Relaxed structures from a DFT study of the etch step *RuF5 + *F → RuF6(g) (the Ru is an adatom, and takes F from the terrace) on Ru(0001) with 4.0 F per nm² on its terrace

They can include metastable forms and reference structures, such as a clean host or a free molecule. Learned potentials proposed many of the starting structures, and made any amorphous part.

A slab (9 F and 65 Ru atoms), relaxed in r2SCAN+rVV10 with the first 32 atoms held:
74
Lattice="10.788 0 0 -5.394 9.3427 0 0 0 22.5" pbc="T T F"
Ru 0 1.557 6
Ru 2.697 1.557 6
Ru 5.394 1.557 6
Ru 8.091 1.557 6
Ru -1.348 3.893 6
Ru 1.349 3.893 6
Ru 4.046 3.893 6
Ru 6.743 3.893 6
Ru -2.697 6.229 6
Ru 0 6.229 6
Ru 2.697 6.229 6
Ru 5.394 6.229 6
Ru -4.045 8.564 6
Ru -1.348 8.564 6
Ru 1.349 8.564 6
Ru 4.046 8.564 6
Ru 1.349 0.779 8.126
Ru 4.045 0.779 8.126
Ru 6.743 0.779 8.126
Ru 9.44 0.779 8.126
Ru 0 3.114 8.126
Ru 2.697 3.114 8.126
Ru 5.394 3.114 8.126
Ru 8.091 3.114 8.126
Ru -1.348 5.45 8.126
Ru 1.349 5.45 8.126
Ru 4.046 5.45 8.126
Ru 6.743 5.45 8.126
Ru -2.697 7.786 8.126
Ru 0 7.786 8.126
Ru 2.697 7.786 8.126
Ru 5.394 7.786 8.126
Ru 2.7 1.551 10.246
Ru 5.392 1.558 10.241
Ru -2.706 6.217 10.239
Ru -0.002 6.231 10.229
Ru 0.004 1.577 10.257
Ru 8.098 1.559 10.255
Ru -1.336 3.89 10.304
Ru 1.358 3.9 10.283
Ru 4.041 3.899 10.274
Ru 6.755 3.895 10.254
Ru 2.698 6.234 10.271
Ru 5.391 6.224 10.257
Ru -4.054 8.574 10.254
Ru -1.339 8.582 10.257
Ru 1.356 8.564 10.28
Ru 4.036 8.576 10.272
Ru 1.315 0.752 12.295
Ru 4.042 0.784 12.279
Ru 6.758 0.809 12.297
Ru 9.492 0.778 12.316
Ru 2.792 3.035 12.335
Ru 5.434 3.092 12.281
Ru 8.076 3.097 12.302
Ru 4.019 5.438 12.317
Ru -1.374 5.509 12.28
Ru 6.727 5.494 12.295
Ru 5.397 7.74 12.291
Ru -2.662 7.787 12.26
Ru -0.031 7.779 12.281
Ru 2.697 7.808 12.3
Ru -0.007 3.124 12.36
Ru 1.343 5.575 12.35
F 6.742 2.35 13.924
F -1.394 7.004 13.906
F 0.021 0.399 13.961
F 6.404 6.711 13.965
F 2.886 2.418 14.337
F 3.652 5.168 14.336
F 0.102 3.19 14.431
Ru 1.862 4.148 14.374
F 0.995 5.931 14.369
F 2.064 4.231 16.223

A slab (9 F and 65 Ru atoms), relaxed in r2SCAN+rVV10 with the first 32 atoms held:
74
Lattice="10.788 0 0 -5.394 9.3427 0 0 0 22.5" pbc="T T F"
Ru 0 1.557 6
Ru 2.697 1.557 6
Ru 5.394 1.557 6
Ru 8.091 1.557 6
Ru -1.348 3.893 6
Ru 1.349 3.893 6
Ru 4.046 3.893 6
Ru 6.743 3.893 6
Ru -2.697 6.229 6
Ru 0 6.229 6
Ru 2.697 6.229 6
Ru 5.394 6.229 6
Ru -4.045 8.564 6
Ru -1.348 8.564 6
Ru 1.349 8.564 6
Ru 4.046 8.564 6
Ru 1.349 0.779 8.126
Ru 4.045 0.779 8.126
Ru 6.743 0.779 8.126
Ru 9.44 0.779 8.126
Ru 0 3.114 8.126
Ru 2.697 3.114 8.126
Ru 5.394 3.114 8.126
Ru 8.091 3.114 8.126
Ru -1.348 5.45 8.126
Ru 1.349 5.45 8.126
Ru 4.046 5.45 8.126
Ru 6.743 5.45 8.126
Ru -2.697 7.786 8.126
Ru 0 7.786 8.126
Ru 2.697 7.786 8.126
Ru 5.394 7.786 8.126
Ru 8.093 1.554 10.237
Ru 1.343 3.896 10.233
Ru -2.708 6.222 10.241
Ru 2.69 6.228 10.237
Ru 5.4 6.231 10.249
Ru -1.353 8.571 10.237
Ru 4.057 8.579 10.249
Ru 0.019 1.552 10.277
Ru 2.704 1.567 10.285
Ru 5.39 1.556 10.276
Ru -1.358 3.893 10.27
Ru 4.045 3.889 10.277
Ru 6.746 3.902 10.27
Ru 0.01 6.226 10.25
Ru -4.042 8.584 10.304
Ru 1.337 8.572 10.285
Ru 6.783 0.801 12.299
Ru 9.427 0.812 12.3
Ru -0.013 3.149 12.279
Ru 5.368 3.108 12.318
Ru 8.09 3.069 12.289
Ru 2.669 3.231 12.333
Ru 1.335 5.435 12.273
Ru -1.327 5.485 12.28
Ru 4.025 5.505 12.277
Ru 6.738 5.453 12.305
Ru -2.668 7.742 12.275
Ru -0.036 7.747 12.28
Ru 2.726 7.764 12.276
Ru 5.357 7.79 12.29
Ru 4.149 0.715 12.353
Ru 1.329 0.783 12.37
F 8.075 1.52 13.933
F -1.367 6.918 13.911
F 4.031 7.01 13.914
F 6.704 5.519 14.207
F 4.921 2.909 14.329
F 2.101 3.593 14.328
F 4.271 0.239 14.37
F 1.415 0.846 14.448
Ru 3.142 1.869 14.373
F 3.297 2.018 16.221

A slab (9 F and 65 Ru atoms), relaxed in r2SCAN+rVV10 with the first 32 atoms held:
74
Lattice="10.788 0 0 -5.394 9.3427 0 0 0 22.5" pbc="T T F"
Ru 0 1.557 6
Ru 2.697 1.557 6
Ru 5.394 1.557 6
Ru 8.091 1.557 6
Ru -1.348 3.893 6
Ru 1.349 3.893 6
Ru 4.046 3.893 6
Ru 6.743 3.893 6
Ru -2.697 6.229 6
Ru 0 6.229 6
Ru 2.697 6.229 6
Ru 5.394 6.229 6
Ru -4.045 8.564 6
Ru -1.348 8.564 6
Ru 1.349 8.564 6
Ru 4.046 8.564 6
Ru 1.349 0.779 8.126
Ru 4.045 0.779 8.126
Ru 6.743 0.779 8.126
Ru 9.44 0.779 8.126
Ru 0 3.114 8.126
Ru 2.697 3.114 8.126
Ru 5.394 3.114 8.126
Ru 8.091 3.114 8.126
Ru -1.348 5.45 8.126
Ru 1.349 5.45 8.126
Ru 4.046 5.45 8.126
Ru 6.743 5.45 8.126
Ru -2.697 7.786 8.126
Ru 0 7.786 8.126
Ru 2.697 7.786 8.126
Ru 5.394 7.786 8.126
Ru 2.696 1.551 10.248
Ru 6.75 3.892 10.233
Ru -2.717 6.231 10.245
Ru 0.003 6.224 10.228
Ru -1.349 8.581 10.248
Ru 4.041 8.559 10.245
Ru 0.014 1.579 10.275
Ru 5.386 1.56 10.265
Ru 8.094 1.571 10.266
Ru -1.332 3.883 10.296
Ru 1.358 3.903 10.285
Ru 4.042 3.896 10.271
Ru 2.701 6.226 10.284
Ru 5.394 6.237 10.285
Ru -4.051 8.565 10.253
Ru 1.347 8.563 10.251
Ru 1.342 0.719 12.294
Ru 6.76 0.742 12.295
Ru 4.038 0.776 12.283
Ru 9.454 0.787 12.273
Ru 2.796 3.041 12.336
Ru 5.429 3.122 12.294
Ru 8.066 3.143 12.305
Ru 4.023 5.445 12.33
Ru 6.734 5.411 12.292
Ru -1.378 5.495 12.268
Ru -2.659 7.773 12.277
Ru -0.048 7.777 12.267
Ru 2.676 7.841 12.293
Ru 5.403 7.83 12.296
Ru -0.006 3.119 12.369
Ru 1.34 5.567 12.352
F 6.736 3.894 13.926
F -1.453 7.042 13.912
F -5.246 9.266 13.934
F 2.433 9.179 13.956
F 2.861 2.404 14.34
F 3.622 5.147 14.343
F 0.081 3.141 14.441
Ru 1.83 4.126 14.373
F 0.946 5.905 14.363
F 2.021 4.205 16.223

A slab (3 F and 64 Ru atoms), relaxed in r2SCAN+rVV10 with the first 32 atoms held:
67
Lattice="10.788 0 0 -5.394 9.3427 0 0 0 22.5" pbc="T T F"
Ru 0 1.557 6
Ru 2.697 1.557 6
Ru 5.394 1.557 6
Ru 8.091 1.557 6
Ru -1.348 3.893 6
Ru 1.349 3.893 6
Ru 4.046 3.893 6
Ru 6.743 3.893 6
Ru -2.697 6.229 6
Ru 0 6.229 6
Ru 2.697 6.229 6
Ru 5.394 6.229 6
Ru -4.045 8.564 6
Ru -1.348 8.564 6
Ru 1.349 8.564 6
Ru 4.046 8.564 6
Ru 1.349 0.779 8.126
Ru 4.045 0.779 8.126
Ru 6.743 0.779 8.126
Ru 9.44 0.779 8.126
Ru 0 3.114 8.126
Ru 2.697 3.114 8.126
Ru 5.394 3.114 8.126
Ru 8.091 3.114 8.126
Ru -1.348 5.45 8.126
Ru 1.349 5.45 8.126
Ru 4.046 5.45 8.126
Ru 6.743 5.45 8.126
Ru -2.697 7.786 8.126
Ru 0 7.786 8.126
Ru 2.697 7.786 8.126
Ru 5.394 7.786 8.126
Ru 6.747 3.894 10.245
Ru 5.385 6.233 10.25
Ru -4.05 8.566 10.238
Ru 1.343 8.563 10.246
Ru 4.044 8.553 10.239
Ru 0.006 1.567 10.268
Ru 2.694 1.56 10.266
Ru 5.385 1.555 10.289
Ru 8.08 1.569 10.252
Ru -1.354 3.894 10.255
Ru 1.344 3.899 10.259
Ru 4.035 3.892 10.25
Ru -2.7 6.231 10.268
Ru 0.001 6.225 10.256
Ru 2.689 6.229 10.288
Ru -1.354 8.573 10.258
Ru 1.341 0.753 12.329
Ru 4.036 0.772 12.304
Ru 6.744 0.754 12.305
Ru 9.399 0.795 12.276
Ru -0.005 3.15 12.304
Ru 2.666 3.105 12.298
Ru 5.377 3.148 12.305
Ru 8.112 3.144 12.294
Ru -1.337 5.446 12.302
Ru 1.325 5.445 12.31
Ru 4.055 5.425 12.302
Ru 6.727 5.435 12.303
Ru -2.664 7.787 12.291
Ru -0.027 7.77 12.295
Ru 2.667 7.822 12.306
Ru 5.427 7.834 12.303
F 5.394 4.67 13.942
F 2.678 9.304 13.939
F -4.868 8.995 14.007

A molecule (6 F and 1 Ru atoms, net moment 2 μB), relaxed in r2SCAN+rVV10:
7
pbc="F F F"
Ru 0 0 0
F 1.46 -0.055 1.091
F -0.694 1.328 1.039
F 0.694 -1.328 -1.038
F -0.836 -1.265 1.013
F 0.836 1.264 -1.014
F -1.46 0.055 -1.09

A slab (9 F and 65 Ru atoms), relaxed in r2SCAN+rVV10 with the first 32 atoms held:
74
Lattice="10.788 0 0 -5.394 9.3427 0 0 0 22.5" pbc="T T F"
Ru 0 1.557 6
Ru 2.697 1.557 6
Ru 5.394 1.557 6
Ru 8.091 1.557 6
Ru -1.348 3.893 6
Ru 1.349 3.893 6
Ru 4.046 3.893 6
Ru 6.743 3.893 6
Ru -2.697 6.229 6
Ru 0 6.229 6
Ru 2.697 6.229 6
Ru 5.394 6.229 6
Ru -4.045 8.564 6
Ru -1.348 8.564 6
Ru 1.349 8.564 6
Ru 4.046 8.564 6
Ru 1.349 0.779 8.126
Ru 4.045 0.779 8.126
Ru 6.743 0.779 8.126
Ru 9.44 0.779 8.126
Ru 0 3.114 8.126
Ru 2.697 3.114 8.126
Ru 5.394 3.114 8.126
Ru 8.091 3.114 8.126
Ru -1.348 5.45 8.126
Ru 1.349 5.45 8.126
Ru 4.046 5.45 8.126
Ru 6.743 5.45 8.126
Ru -2.697 7.786 8.126
Ru 0 7.786 8.126
Ru 2.697 7.786 8.126
Ru 5.394 7.786 8.126
Ru 2.696 1.563 10.24
Ru 6.736 3.892 10.24
Ru 2.697 6.226 10.241
Ru -0.01 1.562 10.269
Ru 5.395 1.558 10.268
Ru 8.09 1.551 10.268
Ru -1.341 3.889 10.256
Ru 1.343 3.892 10.268
Ru 4.043 3.895 10.27
Ru -2.699 6.237 10.263
Ru -0.007 6.227 10.263
Ru 5.39 6.234 10.268
Ru -4.058 8.56 10.255
Ru -1.347 8.563 10.264
Ru 1.347 8.577 10.255
Ru 4.05 8.57 10.268
Ru 1.349 0.759 12.297
Ru 4.026 0.75 12.289
Ru 6.754 0.783 12.295
Ru 9.437 0.782 12.302
Ru -0.008 3.101 12.297
Ru 2.681 3.113 12.305
Ru 5.401 3.107 12.306
Ru 8.105 3.13 12.298
Ru -1.384 5.42 12.298
Ru 1.327 5.481 12.289
Ru 4.046 5.465 12.307
Ru 6.773 5.453 12.287
Ru -2.713 7.832 12.299
Ru 0.041 7.777 12.298
Ru 2.673 7.795 12.298
Ru 5.381 7.798 12.296
F -2.693 4.676 13.916
F 1.344 7.002 13.916
F -2.687 9.338 13.917
F 2.694 3.061 14.356
F 5.441 3.141 14.357
F 3.997 5.478 14.356
Ru 4.044 3.892 15.589
F 4.084 2.335 16.568
F 2.676 4.634 16.57
F 5.371 4.706 16.57

A slab (9 F and 65 Ru atoms, net moment 2.4 μB), relaxed in r2SCAN+rVV10 with the first 32 atoms held:
74
Lattice="10.788 0 0 -5.394 9.3427 0 0 0 22.5" pbc="T T F"
Ru 0 1.557 6
Ru 2.697 1.557 6
Ru 5.394 1.557 6
Ru 8.091 1.557 6
Ru -1.348 3.893 6
Ru 1.349 3.893 6
Ru 4.046 3.893 6
Ru 6.743 3.893 6
Ru -2.697 6.229 6
Ru 0 6.229 6
Ru 2.697 6.229 6
Ru 5.394 6.229 6
Ru -4.045 8.564 6
Ru -1.348 8.564 6
Ru 1.349 8.564 6
Ru 4.046 8.564 6
Ru 1.349 0.779 8.126
Ru 4.045 0.779 8.126
Ru 6.743 0.779 8.126
Ru 9.44 0.779 8.126
Ru 0 3.114 8.126
Ru 2.697 3.114 8.126
Ru 5.394 3.114 8.126
Ru 8.091 3.114 8.126
Ru -1.348 5.45 8.126
Ru 1.349 5.45 8.126
Ru 4.046 5.45 8.126
Ru 6.743 5.45 8.126
Ru -2.697 7.786 8.126
Ru 0 7.786 8.126
Ru 2.697 7.786 8.126
Ru 5.394 7.786 8.126
Ru 2.696 1.563 10.241
Ru 6.735 3.892 10.242
Ru 2.697 6.226 10.242
Ru -0.01 1.562 10.269
Ru 5.395 1.558 10.269
Ru 8.09 1.551 10.268
Ru -1.341 3.889 10.255
Ru 1.343 3.892 10.27
Ru 4.043 3.895 10.265
Ru -2.699 6.237 10.263
Ru -0.007 6.227 10.262
Ru 5.39 6.234 10.27
Ru -4.058 8.56 10.255
Ru -1.347 8.563 10.264
Ru 1.346 8.577 10.254
Ru 4.05 8.57 10.268
Ru 1.35 0.761 12.297
Ru 4.025 0.751 12.288
Ru 6.755 0.783 12.295
Ru 9.437 0.782 12.302
Ru -0.009 3.101 12.297
Ru 2.682 3.114 12.304
Ru 5.399 3.107 12.305
Ru 8.104 3.131 12.298
Ru -1.384 5.42 12.298
Ru 1.328 5.482 12.289
Ru 4.046 5.464 12.305
Ru 6.773 5.452 12.287
Ru -2.714 7.831 12.3
Ru 0.041 7.778 12.298
Ru 2.673 7.794 12.298
Ru 5.381 7.798 12.296
F -2.7 4.676 13.92
F 1.346 6.996 13.92
F -2.683 9.342 13.92
F 2.687 3.058 14.387
F 5.441 3.125 14.387
F 4 5.495 14.384
Ru 4.043 3.897 15.585
F 2.668 4.629 16.547
F 5.377 4.707 16.542
F 4.083 2.348 16.57

A slab (9 F and 65 Ru atoms), relaxed in r2SCAN+rVV10 with the first 32 atoms held:
74
Lattice="10.788 0 0 -5.394 9.3427 0 0 0 22.5" pbc="T T F"
Ru 0 1.557 6
Ru 2.697 1.557 6
Ru 5.394 1.557 6
Ru 8.091 1.557 6
Ru -1.348 3.893 6
Ru 1.349 3.893 6
Ru 4.046 3.893 6
Ru 6.743 3.893 6
Ru -2.697 6.229 6
Ru 0 6.229 6
Ru 2.697 6.229 6
Ru 5.394 6.229 6
Ru -4.045 8.564 6
Ru -1.348 8.564 6
Ru 1.349 8.564 6
Ru 4.046 8.564 6
Ru 1.349 0.779 8.126
Ru 4.045 0.779 8.126
Ru 6.743 0.779 8.126
Ru 9.44 0.779 8.126
Ru 0 3.114 8.126
Ru 2.697 3.114 8.126
Ru 5.394 3.114 8.126
Ru 8.091 3.114 8.126
Ru -1.348 5.45 8.126
Ru 1.349 5.45 8.126
Ru 4.046 5.45 8.126
Ru 6.743 5.45 8.126
Ru -2.697 7.786 8.126
Ru 0 7.786 8.126
Ru 2.697 7.786 8.126
Ru 5.394 7.786 8.126
Ru 2.693 1.561 10.24
Ru 1.347 3.892 10.236
Ru 5.388 6.227 10.244
Ru -4.059 8.573 10.245
Ru -0.008 1.553 10.28
Ru 5.396 1.558 10.264
Ru 8.092 1.557 10.259
Ru -1.358 3.887 10.255
Ru 4.047 3.893 10.268
Ru 6.743 3.892 10.267
Ru -2.699 6.223 10.284
Ru -0.004 6.239 10.251
Ru 2.696 6.234 10.266
Ru -1.342 8.565 10.267
Ru 1.349 8.565 10.267
Ru 4.038 8.573 10.266
Ru 1.379 0.765 12.297
Ru 4.023 0.754 12.298
Ru 6.759 0.76 12.299
Ru 9.419 0.779 12.307
Ru -0.025 3.138 12.295
Ru 2.688 3.118 12.292
Ru 5.409 3.105 12.316
Ru 8.09 3.09 12.294
Ru -1.311 5.419 12.298
Ru 1.304 5.462 12.285
Ru 4.033 5.461 12.3
Ru 6.738 5.48 12.303
Ru -2.704 7.793 12.286
Ru 0.035 7.805 12.295
Ru 2.68 7.815 12.301
Ru 5.407 7.769 12.299
F 2.689 0.228 13.934
F 0.001 4.675 13.921
F 6.557 6.917 13.927
F 2.642 3.132 14.33
F 4.033 5.485 14.349
F 5.389 3.101 14.375
Ru 4.005 3.906 15.586
F 2.65 4.703 16.543
F 3.985 2.355 16.572
F 5.343 4.672 16.589

A slab (9 F and 65 Ru atoms, net moment 2.4 μB), relaxed in r2SCAN+rVV10 with the first 32 atoms held:
74
Lattice="10.788 0 0 -5.394 9.3427 0 0 0 22.5" pbc="T T F"
Ru 0 1.557 6
Ru 2.697 1.557 6
Ru 5.394 1.557 6
Ru 8.091 1.557 6
Ru -1.348 3.893 6
Ru 1.349 3.893 6
Ru 4.046 3.893 6
Ru 6.743 3.893 6
Ru -2.697 6.229 6
Ru 0 6.229 6
Ru 2.697 6.229 6
Ru 5.394 6.229 6
Ru -4.045 8.564 6
Ru -1.348 8.564 6
Ru 1.349 8.564 6
Ru 4.046 8.564 6
Ru 1.349 0.779 8.126
Ru 4.045 0.779 8.126
Ru 6.743 0.779 8.126
Ru 9.44 0.779 8.126
Ru 0 3.114 8.126
Ru 2.697 3.114 8.126
Ru 5.394 3.114 8.126
Ru 8.091 3.114 8.126
Ru -1.348 5.45 8.126
Ru 1.349 5.45 8.126
Ru 4.046 5.45 8.126
Ru 6.743 5.45 8.126
Ru -2.697 7.786 8.126
Ru 0 7.786 8.126
Ru 2.697 7.786 8.126
Ru 5.394 7.786 8.126
Ru 2.693 1.561 10.24
Ru 1.347 3.891 10.237
Ru -0.004 6.239 10.25
Ru 5.388 6.227 10.245
Ru -4.059 8.573 10.244
Ru -0.009 1.553 10.28
Ru 5.396 1.558 10.266
Ru 8.092 1.557 10.259
Ru -1.358 3.887 10.254
Ru 4.048 3.893 10.263
Ru 6.743 3.892 10.268
Ru -2.7 6.222 10.285
Ru 2.696 6.235 10.266
Ru -1.342 8.565 10.267
Ru 1.35 8.565 10.266
Ru 4.038 8.573 10.266
Ru 1.381 0.765 12.297
Ru 4.021 0.755 12.297
Ru 6.759 0.761 12.298
Ru 9.417 0.779 12.306
Ru -0.024 3.139 12.295
Ru 2.689 3.117 12.289
Ru 5.409 3.105 12.315
Ru 8.09 3.089 12.294
Ru -1.311 5.42 12.297
Ru 1.303 5.461 12.284
Ru 4.033 5.46 12.299
Ru 6.736 5.481 12.304
Ru -2.702 7.793 12.284
Ru 0.036 7.805 12.294
Ru 2.681 7.814 12.3
Ru 5.407 7.766 12.299
F 2.691 0.235 13.938
F 0.009 4.678 13.924
F 6.541 6.905 13.933
F 2.628 3.13 14.36
F 5.399 3.093 14.403
F 4.017 5.489 14.38
Ru 4.003 3.9 15.583
F 3.97 2.343 16.542
F 2.655 4.688 16.549
F 5.339 4.674 16.564

A slab (9 F and 65 Ru atoms), relaxed in r2SCAN+rVV10 with the first 32 atoms held:
74
Lattice="10.788 0 0 -5.394 9.3427 0 0 0 22.5" pbc="T T F"
Ru 0 1.557 6
Ru 2.697 1.557 6
Ru 5.394 1.557 6
Ru 8.091 1.557 6
Ru -1.348 3.893 6
Ru 1.349 3.893 6
Ru 4.046 3.893 6
Ru 6.743 3.893 6
Ru -2.697 6.229 6
Ru 0 6.229 6
Ru 2.697 6.229 6
Ru 5.394 6.229 6
Ru -4.045 8.564 6
Ru -1.348 8.564 6
Ru 1.349 8.564 6
Ru 4.046 8.564 6
Ru 1.349 0.779 8.126
Ru 4.045 0.779 8.126
Ru 6.743 0.779 8.126
Ru 9.44 0.779 8.126
Ru 0 3.114 8.126
Ru 2.697 3.114 8.126
Ru 5.394 3.114 8.126
Ru 8.091 3.114 8.126
Ru -1.348 5.45 8.126
Ru 1.349 5.45 8.126
Ru 4.046 5.45 8.126
Ru 6.743 5.45 8.126
Ru -2.697 7.786 8.126
Ru 0 7.786 8.126
Ru 2.697 7.786 8.126
Ru 5.394 7.786 8.126
Ru 6.737 3.892 10.243
Ru -2.694 6.239 10.249
Ru -4.051 8.567 10.223
Ru 1.339 8.564 10.249
Ru 0.001 1.567 10.272
Ru 2.689 1.563 10.267
Ru 5.392 1.561 10.272
Ru 8.089 1.56 10.259
Ru -1.343 3.888 10.254
Ru 1.338 3.902 10.256
Ru 4.043 3.897 10.262
Ru 0.006 6.233 10.278
Ru 2.696 6.223 10.271
Ru 5.376 6.232 10.279
Ru -1.345 8.558 10.263
Ru 4.048 8.558 10.253
Ru 1.332 0.749 12.294
Ru 4.052 0.769 12.301
Ru 6.769 0.75 12.287
Ru 9.406 0.78 12.296
Ru 0.006 3.123 12.292
Ru 2.678 3.136 12.312
Ru 5.392 3.129 12.302
Ru 8.107 3.163 12.289
Ru -1.361 5.44 12.301
Ru 6.765 5.432 12.279
Ru 1.337 5.461 12.298
Ru 4.029 5.468 12.299
Ru -2.719 7.806 12.291
Ru -0.005 7.762 12.296
Ru 2.688 7.802 12.309
Ru 5.422 7.793 12.307
F 8.099 0.008 13.922
F 8.07 4.649 13.915
F -4.019 8.57 13.919
F 4.057 0.738 14.354
F 2.69 3.134 14.373
F 5.437 3.132 14.351
Ru 4.07 2.328 15.584
F 5.428 1.545 16.549
F 2.732 1.551 16.58
F 4.074 3.886 16.567

A slab (9 F and 65 Ru atoms, net moment 2.3 μB), relaxed in r2SCAN+rVV10 with the first 32 atoms held:
74
Lattice="10.788 0 0 -5.394 9.3427 0 0 0 22.5" pbc="T T F"
Ru 0 1.557 6
Ru 2.697 1.557 6
Ru 5.394 1.557 6
Ru 8.091 1.557 6
Ru -1.348 3.893 6
Ru 1.349 3.893 6
Ru 4.046 3.893 6
Ru 6.743 3.893 6
Ru -2.697 6.229 6
Ru 0 6.229 6
Ru 2.697 6.229 6
Ru 5.394 6.229 6
Ru -4.045 8.564 6
Ru -1.348 8.564 6
Ru 1.349 8.564 6
Ru 4.046 8.564 6
Ru 1.349 0.779 8.126
Ru 4.045 0.779 8.126
Ru 6.743 0.779 8.126
Ru 9.44 0.779 8.126
Ru 0 3.114 8.126
Ru 2.697 3.114 8.126
Ru 5.394 3.114 8.126
Ru 8.091 3.114 8.126
Ru -1.348 5.45 8.126
Ru 1.349 5.45 8.126
Ru 4.046 5.45 8.126
Ru 6.743 5.45 8.126
Ru -2.697 7.786 8.126
Ru 0 7.786 8.126
Ru 2.697 7.786 8.126
Ru 5.394 7.786 8.126
Ru 6.736 3.892 10.244
Ru -2.694 6.239 10.25
Ru -4.051 8.567 10.222
Ru 1.339 8.564 10.248
Ru 0 1.567 10.272
Ru 2.689 1.563 10.268
Ru 5.392 1.562 10.274
Ru 8.089 1.56 10.258
Ru -1.343 3.888 10.254
Ru 1.339 3.902 10.258
Ru 4.043 3.898 10.264
Ru 0.005 6.233 10.278
Ru 2.696 6.223 10.271
Ru 5.376 6.232 10.278
Ru -1.345 8.558 10.263
Ru 4.048 8.559 10.253
Ru 1.332 0.749 12.293
Ru 6.769 0.75 12.286
Ru 4.052 0.77 12.301
Ru 9.405 0.781 12.296
Ru 0.006 3.124 12.292
Ru 2.677 3.137 12.312
Ru 5.39 3.129 12.303
Ru 8.107 3.163 12.288
Ru -1.36 5.44 12.3
Ru 6.764 5.431 12.28
Ru 1.337 5.461 12.299
Ru 4.029 5.47 12.298
Ru -2.719 7.807 12.291
Ru -0.005 7.762 12.295
Ru 2.687 7.8 12.309
Ru 5.422 7.792 12.307
F 8.092 0.016 13.924
F 8.066 4.644 13.918
F -4.02 8.578 13.922
F 4.051 0.729 14.384
F 2.679 3.124 14.405
F 5.442 3.139 14.38
Ru 4.071 2.325 15.587
F 5.431 1.539 16.527
F 2.734 1.553 16.578
F 4.067 3.881 16.558
